Relaxed surfaces of C2B5N5 (P2/c)

Miller indices refer to the conventional cell with roughly a = 22.5 Å, b = 4.3 Å, c = 8.5 Å, beta = 125.0°. A slab's termination, or an adsorbate's site, needn't be the most stable one. Unless it was free, the lattice is the bulk crystal's, which may come from another functional.

A (001) slab (60 B, 24 C and 60 N atoms), relaxed in r2SCAN:
144
Lattice="4.3191 0 0 0 22.4688 0 0 0 23.894" pbc="T T F"
C 0.695 1.145 6.643
C 3.553 1.145 6.642
C 1.438 2.36 6.62
C 2.85 2.357 6.616
N 0.776 3.598 6.609
B 3.645 3.639 6.612
B 1.509 4.862 6.623
N 2.944 4.89 6.612
N 0.782 6.114 6.638
B 3.662 6.134 6.64
B 1.501 7.369 6.668
N 2.941 7.38 6.668
N 0.781 8.622 6.694
B 3.66 8.628 6.696
B 1.5 9.874 6.72
N 2.94 9.878 6.719
N 0.781 11.127 6.74
B 3.659 11.128 6.74
B 1.506 19.896 6.74
N 2.942 19.867 6.742
B 3.643 21.119 6.71
N 0.774 21.159 6.709
C 1.437 22.399 6.673
C 2.849 22.4 6.674
B 1.499 12.378 6.757
N 2.94 12.378 6.757
N 0.78 13.63 6.769
B 3.659 13.628 6.77
B 1.499 14.881 6.778
N 2.94 14.879 6.777
N 0.78 16.135 6.779
B 3.659 16.128 6.78
B 1.499 17.387 6.775
N 2.94 17.377 6.775
N 0.78 18.644 6.762
B 3.66 18.623 6.763
N 3.635 6.122 10.14
B 0.766 6.163 10.144
N 1.467 7.414 10.134
B 2.902 7.386 10.144
N 3.628 8.638 10.15
B 0.765 1.175 10.23
N 3.635 1.216 10.233
C 1.56 2.457 10.213
C 2.973 2.454 10.21
C 0.857 3.669 10.185
C 3.715 3.669 10.185
C 1.561 4.882 10.156
C 2.973 4.884 10.16
B 0.748 8.658 10.151
N 1.468 9.904 10.169
B 2.909 9.893 10.168
N 3.628 11.147 10.186
B 0.749 11.153 10.185
N 1.468 12.402 10.2
B 2.909 12.399 10.199
B 0.749 13.652 10.21
N 3.628 13.651 10.211
N 1.468 14.903 10.218
B 2.909 14.903 10.218
B 0.749 16.153 10.223
N 3.627 16.155 10.223
N 1.468 17.404 10.226
B 2.909 17.407 10.226
B 0.749 18.653 10.23
N 3.628 18.659 10.23
N 1.468 19.902 10.234
B 2.909 19.913 10.235
B 0.748 21.149 10.24
N 3.627 21.169 10.241
N 1.466 22.392 10.245
B 2.901 22.421 10.237
N 2.853 9.861 13.649
N 0.691 1.147 13.744
B 3.571 1.127 13.743
C 1.346 4.901 13.734
C 2.758 4.903 13.738
C 0.604 6.116 13.709
C 3.462 6.116 13.709
C 1.346 7.331 13.684
C 2.759 7.328 13.68
N 0.684 8.569 13.661
B 3.554 8.61 13.664
B 1.418 9.833 13.657
N 0.692 11.085 13.653
B 3.571 11.105 13.654
B 1.41 12.341 13.659
N 2.851 12.352 13.66
N 0.692 13.594 13.664
B 3.57 13.601 13.664
B 1.41 14.847 13.668
N 2.851 14.85 13.668
N 0.692 16.099 13.671
B 3.57 16.101 13.671
B 1.41 17.351 13.676
N 2.851 17.351 13.676
N 0.692 18.603 13.683
B 3.57 18.601 13.684
B 1.41 19.855 13.695
N 2.851 19.851 13.694
N 0.691 21.107 13.708
B 3.57 21.101 13.709
N 2.851 22.349 13.725
B 1.41 22.36 13.726
B 1.418 2.399 13.75
N 2.852 2.37 13.76
B 3.553 3.622 13.75
N 0.684 3.663 13.754
B 0.66 13.631 17.131
N 3.539 13.61 17.132
N 1.38 14.876 17.119
B 2.82 14.867 17.119
B 0.661 16.126 17.114
N 3.539 16.119 17.115
N 1.38 17.375 17.117
B 2.82 17.372 17.116
B 0.66 18.625 17.124
N 3.539 18.624 17.125
N 1.379 19.875 17.137
B 2.82 19.876 17.137
B 0.659 1.157 17.198
N 3.538 1.163 17.2
N 1.378 2.405 17.226
B 2.818 2.416 17.226
C 1.47 9.853 17.22
C 2.882 9.855 17.221
B 0.676 11.134 17.184
N 3.545 11.095 17.185
N 1.378 12.386 17.152
B 2.813 12.358 17.154
B 0.66 21.126 17.153
N 3.538 21.127 17.154
N 1.379 22.376 17.175
B 2.819 22.379 17.174
B 0.657 3.651 17.254
N 3.537 3.671 17.256
N 1.375 4.895 17.282
B 2.81 4.923 17.271
B 0.674 6.146 17.282
N 3.544 6.187 17.285
C 1.469 7.428 17.278
C 2.882 7.425 17.274
C 0.766 8.64 17.252
C 3.624 8.64 17.251
